Relaxed structures from a DFT study of interstitial F in InGaZnO4 (P2/m); Ga and Zn ordered in rows

They can include metastable forms, forms that only their symmetry keeps from distorting, and reference structures, such as a clean host or a free molecule. Many lattices were held, and may come from another functional. Learned potentials proposed many of the starting structures, and made any amorphous part.

A supercell with the defect (1 F, 12 Ga, 12 In, 48 O and 12 Zn atoms, charge -1), relaxed in r2SCAN:
85
Lattice="1.6403 4.7527 -8.5799 1.5974 -6.6892 -8.6074 -9.9304 5.6838 -0.0275" pbc="T T T"
O -5.052 2.844 -16.862
O -1.725 0.904 -14.997
O -6.667 3.79 -14.916
Zn -0.046 -0.1 -14.674
Ga -5.054 2.826 -14.707
O -3.389 -0.053 -12.799
O -5.051 2.805 -12.765
O -6.664 5.665 -12.788
O -0.006 -0.051 -12.68
O -1.686 2.857 -12.696
O 1.622 -2.859 -12.626
In -5.014 0.908 -11.653
In -1.701 0.94 -11.735
In 1.604 0.932 -11.659
In -3.362 3.777 -11.667
In -0.07 -1.945 -11.585
In -6.677 3.761 -11.636
O -1.739 -0.873 -10.665
O -3.37 1.864 -10.659
O 0.008 -3.924 -10.646
O -5.031 4.704 -10.63
O -6.695 7.566 -10.642
O -5.053 -0.985 -10.527
O 1.617 -0.954 -10.496
O -6.666 1.858 -10.519
O -0.038 1.881 -10.532
O -1.688 4.697 -10.508
F -1.719 -2.89 -9.3
Zn -3.35 1.836 -8.68
Zn -6.598 7.607 -8.663
Ga -3.301 -3.81 -8.586
Zn -0.074 -3.838 -8.62
Ga -5.118 -0.953 -8.58
Zn -1.71 -0.991 -8.634
Ga -6.688 1.888 -8.583
Ga -0.03 1.855 -8.585
Ga -1.703 4.631 -8.558
Ga -8.251 4.758 -8.581
Zn -4.945 4.754 -8.648
O -5.081 0.916 -8.377
O -0.068 3.724 -8.357
O -6.661 3.77 -8.379
O -8.319 6.63 -8.381
O -3.579 -1.89 -8.266
O -8.275 0.928 -8.281
O -1.642 0.957 -8.256
O -3.309 3.745 -8.261
O 0.132 -1.824 -8.181
O -1.737 6.432 -8.239
O -4.909 6.682 -8.235
O -5.135 -0.957 -6.362
O -0.052 1.846 -6.397
O -6.711 1.873 -6.433
O -8.275 4.738 -6.359
O 0.01 -3.792 -6.335
O -1.63 -0.947 -6.336
O -3.291 1.888 -6.297
O -1.715 4.62 -6.33
O -4.893 4.764 -6.311
O -6.562 7.64 -6.322
Ga 0.024 -1.887 -6.159
Ga -8.311 0.923 -6.156
Zn -3.393 -1.89 -6.116
Ga -1.666 0.93 -6.113
Ga -3.321 3.756 -6.051
Zn -8.261 6.659 -6.053
Ga -4.935 6.663 -6.137
Zn -5.013 0.953 -6.026
Zn -6.602 3.801 -6.028
Zn -0.004 3.77 -5.99
O -0.019 -1.917 -4.2
O -1.683 0.929 -4.175
O -4.956 0.947 -4.053
O -6.594 3.806 -4.055
O -3.34 3.771 -4.096
O -8.25 6.659 -4.07
In -1.675 -0.969 -3.082
In -6.661 1.867 -3.075
In 0.015 1.884 -3.059
In -8.288 4.723 -3.093
In -3.327 1.883 -2.971
In -4.969 4.741 -2.976
O -0.028 -0.041 -2.042
O -5.09 2.773 -1.93
Zn -0.046 0.01 -0.066

A supercell with the defect (1 F, 12 Ga, 12 In, 48 O and 12 Zn atoms, charge -1), relaxed in HSE06:
85
Lattice="1.6403 4.7527 -8.5799 1.5974 -6.6892 -8.6074 -9.9304 5.6838 -0.0275" pbc="T T T"
O -5.044 2.85 -16.867
O -1.734 0.898 -14.999
O -6.657 3.795 -14.907
Zn -0.047 -0.098 -14.674
Ga -5.047 2.83 -14.697
O -3.39 -0.051 -12.796
O -5.052 2.804 -12.757
O -6.662 5.667 -12.78
O -0.007 -0.045 -12.671
O -1.684 2.851 -12.685
O 1.624 -2.862 -12.615
In -5.016 0.908 -11.655
In -1.702 0.936 -11.73
In 1.605 0.933 -11.663
In -3.361 3.775 -11.673
In -0.069 -1.944 -11.599
In -6.676 3.761 -11.638
O -0.002 -3.915 -10.657
O -1.737 -0.886 -10.678
O -3.372 1.862 -10.671
O -6.694 7.567 -10.652
O -5.029 4.702 -10.641
O -5.051 -0.985 -10.539
O 1.618 -0.954 -10.509
O -6.666 1.861 -10.523
O -0.036 1.881 -10.54
O -1.686 4.697 -10.522
F -1.719 -2.891 -9.262
Zn -3.352 1.838 -8.688
Zn -4.947 4.749 -8.654
Zn -6.602 7.609 -8.667
Ga -3.308 -3.814 -8.588
Zn -0.069 -3.836 -8.622
Ga -5.119 -0.956 -8.598
Zn -1.707 -0.988 -8.638
Ga -6.69 1.884 -8.591
Ga -0.033 1.853 -8.596
Ga -1.705 4.63 -8.577
Ga -8.253 4.756 -8.601
O -5.089 0.908 -8.386
O -0.078 3.718 -8.365
O -6.673 3.765 -8.387
O -8.328 6.622 -8.389
O -3.594 -1.892 -8.269
O -8.27 0.929 -8.288
O -1.637 0.962 -8.266
O -3.301 3.748 -8.271
O 0.144 -1.816 -8.177
O -1.745 6.42 -8.244
O -4.911 6.681 -8.24
O -0.056 1.845 -6.391
O -6.712 1.869 -6.429
O 0.022 -3.788 -6.33
O -5.136 -0.961 -6.344
O -1.622 -0.938 -6.33
O -3.283 1.895 -6.29
O -1.72 4.62 -6.312
O -8.278 4.737 -6.338
O -4.887 4.765 -6.305
O -6.558 7.647 -6.314
Ga 0.029 -1.883 -6.156
Zn -3.39 -1.893 -6.115
Ga -8.306 0.925 -6.146
Ga -1.662 0.935 -6.104
Ga -4.936 6.663 -6.133
Zn -5.011 0.951 -6.018
Zn -6.605 3.799 -6.02
Ga -3.317 3.759 -6.044
Zn -0.005 3.772 -5.985
Zn -8.264 6.658 -6.042
O -0.022 -1.918 -4.194
O -1.683 0.929 -4.168
O -3.344 3.77 -4.092
O -8.255 6.663 -4.053
O -4.958 0.948 -4.041
O -6.595 3.803 -4.041
In -1.675 -0.971 -3.087
In -6.658 1.869 -3.066
In -8.29 4.723 -3.096
In -3.327 1.883 -2.975
In 0.011 1.886 -3.05
In -4.969 4.742 -2.982
O -0.031 -0.041 -2.053
O -5.08 2.778 -1.932
Zn -0.045 0.007 -0.072

A supercell with the defect (1 F, 12 Ga, 12 In, 48 O and 12 Zn atoms, charge -1), relaxed in PBEsol:
85
Lattice="1.6403 4.7527 -8.5799 1.5974 -6.6892 -8.6074 -9.9304 5.6838 -0.0275" pbc="T T T"
O -5.049 2.842 -16.862
O -1.727 0.903 -15
O -6.667 3.788 -14.92
Zn -0.048 -0.098 -14.674
Ga -5.052 2.826 -14.704
O -3.389 -0.053 -12.798
O -5.048 2.805 -12.762
O -6.665 5.663 -12.786
O -0.007 -0.049 -12.683
O -1.686 2.858 -12.699
O 1.622 -2.86 -12.629
In -5.013 0.907 -11.651
In -1.701 0.941 -11.735
In 1.603 0.931 -11.658
In -3.362 3.777 -11.666
In -0.07 -1.945 -11.588
In -6.678 3.76 -11.635
O -1.737 -0.872 -10.664
O -3.369 1.864 -10.656
O 0.01 -3.922 -10.645
O -5.031 4.703 -10.627
O -6.695 7.565 -10.638
O -5.051 -0.987 -10.527
O 1.614 -0.956 -10.498
O -6.666 1.857 -10.52
O -0.039 1.882 -10.534
O -1.688 4.699 -10.508
F -1.719 -2.89 -9.318
Zn -3.349 1.84 -8.68
Zn -6.6 7.606 -8.662
Ga -3.304 -3.811 -8.586
Zn -0.071 -3.838 -8.621
Ga -5.114 -0.955 -8.579
Zn -1.709 -0.988 -8.635
Ga -6.687 1.886 -8.584
Ga -0.03 1.856 -8.587
Ga -1.702 4.634 -8.556
Ga -8.255 4.755 -8.58
Zn -4.948 4.752 -8.649
O -5.077 0.917 -8.375
O -0.065 3.726 -8.354
O -6.662 3.769 -8.378
O -8.319 6.63 -8.38
O -3.57 -1.887 -8.26
O -8.276 0.927 -8.28
O -1.644 0.958 -8.255
O -3.31 3.748 -8.26
O 0.125 -1.827 -8.181
O -1.73 6.437 -8.234
O -4.914 6.679 -8.234
O -5.132 -0.958 -6.364
O -0.05 1.848 -6.4
O -6.708 1.873 -6.433
O -8.275 4.739 -6.363
O 0.009 -3.793 -6.335
O -1.632 -0.946 -6.336
O -3.294 1.888 -6.3
O -1.714 4.622 -6.332
O -4.898 4.761 -6.314
O -6.567 7.639 -6.325
Ga 0.023 -1.887 -6.156
Ga -8.311 0.923 -6.154
Zn -3.391 -1.892 -6.115
Ga -1.666 0.931 -6.112
Ga -3.322 3.757 -6.053
Zn -8.263 6.657 -6.051
Ga -4.937 6.662 -6.136
Zn -5.013 0.952 -6.025
Zn -6.606 3.799 -6.027
Zn -0.005 3.77 -5.992
O -0.018 -1.916 -4.197
O -1.683 0.932 -4.173
O -4.957 0.947 -4.055
O -6.596 3.805 -4.056
O -3.34 3.772 -4.097
O -8.249 6.657 -4.071
In -1.675 -0.967 -3.081
In -6.663 1.866 -3.076
In 0.016 1.884 -3.06
In -8.287 4.722 -3.088
In -3.327 1.884 -2.971
In -4.968 4.741 -2.976
O -0.028 -0.039 -2.039
O -5.092 2.772 -1.932
Zn -0.041 0.009 -0.065

A supercell with the defect (1 F, 12 Ga, 12 In, 48 O and 12 Zn atoms, charge -1), relaxed in RPBE:
85
Lattice="1.6403 4.7527 -8.5799 1.5974 -6.6892 -8.6074 -9.9304 5.6838 -0.0275" pbc="T T T"
O -5.051 2.838 -16.868
O -0.131 -0.238 -16.847
O -1.723 0.906 -14.978
O -6.668 3.788 -14.921
Zn -0.046 -0.099 -14.666
Ga -5.054 2.824 -14.704
O -3.392 -0.06 -12.795
O -5.048 2.806 -12.764
O -6.674 5.657 -12.789
O -0.004 -0.058 -12.681
O -1.685 2.872 -12.701
O 1.615 -2.853 -12.633
In -1.701 0.951 -11.756
In 1.599 0.929 -11.654
In -3.364 3.782 -11.661
In -0.074 -1.948 -11.563
In -5.009 0.906 -11.649
In -6.683 3.756 -11.633
O -1.741 -0.839 -10.66
O -3.366 1.868 -10.655
O 0.037 -3.941 -10.641
O -5.038 4.704 -10.628
O -6.697 7.558 -10.639
O -5.051 -0.989 -10.519
O 1.61 -0.957 -10.488
O -6.665 1.851 -10.523
O -0.043 1.886 -10.534
O -1.689 4.7 -10.498
F -1.723 -2.892 -9.408
Zn -3.347 1.838 -8.681
Zn -4.949 4.756 -8.651
Zn -6.595 7.602 -8.666
Ga -3.307 -3.814 -8.593
Zn -0.072 -3.842 -8.622
Ga -5.114 -0.957 -8.572
Zn -1.713 -0.986 -8.637
Ga -6.686 1.887 -8.589
Ga -0.031 1.857 -8.591
Ga -8.261 4.751 -8.571
Ga -1.706 4.636 -8.547
O -5.074 0.918 -8.374
O -0.064 3.728 -8.352
O -6.661 3.769 -8.379
O -8.318 6.631 -8.381
O -3.558 -1.891 -8.268
O -8.273 0.929 -8.28
O -1.641 0.959 -8.252
O -3.315 3.747 -8.265
O 0.111 -1.836 -8.191
O -4.91 6.68 -8.229
O -5.131 -0.959 -6.368
O -0.049 1.848 -6.387
O -6.709 1.873 -6.421
O -8.28 4.734 -6.37
O 0.005 -3.794 -6.327
O -1.634 -0.948 -6.328
O -3.293 1.891 -6.298
O -1.718 4.624 -6.335
O -4.895 4.762 -6.309
O -6.563 7.638 -6.322
Ga -8.312 0.923 -6.156
Zn -3.39 -1.887 -6.112
Ga 0.017 -1.89 -6.15
Ga -1.666 0.932 -6.108
Zn -8.258 6.658 -6.061
Ga -4.934 6.662 -6.129
Zn -5.01 0.955 -6.029
Zn -6.602 3.802 -6.031
Ga -3.323 3.756 -6.041
Zn -0.003 3.772 -5.995
O -0.018 -1.916 -4.196
O -1.688 0.934 -4.172
O -4.948 0.948 -4.059
O -6.591 3.81 -4.061
O -3.337 3.774 -4.084
O -8.237 6.649 -4.08
In -1.673 -0.963 -3.076
In -6.671 1.86 -3.099
In 0.025 1.878 -3.083
In -8.283 4.718 -3.086
In -3.326 1.887 -2.952
In -4.965 4.739 -2.957
O -0.022 -0.04 -2.039
O -5.122 2.755 -1.932
Zn -0.043 0.013 -0.067
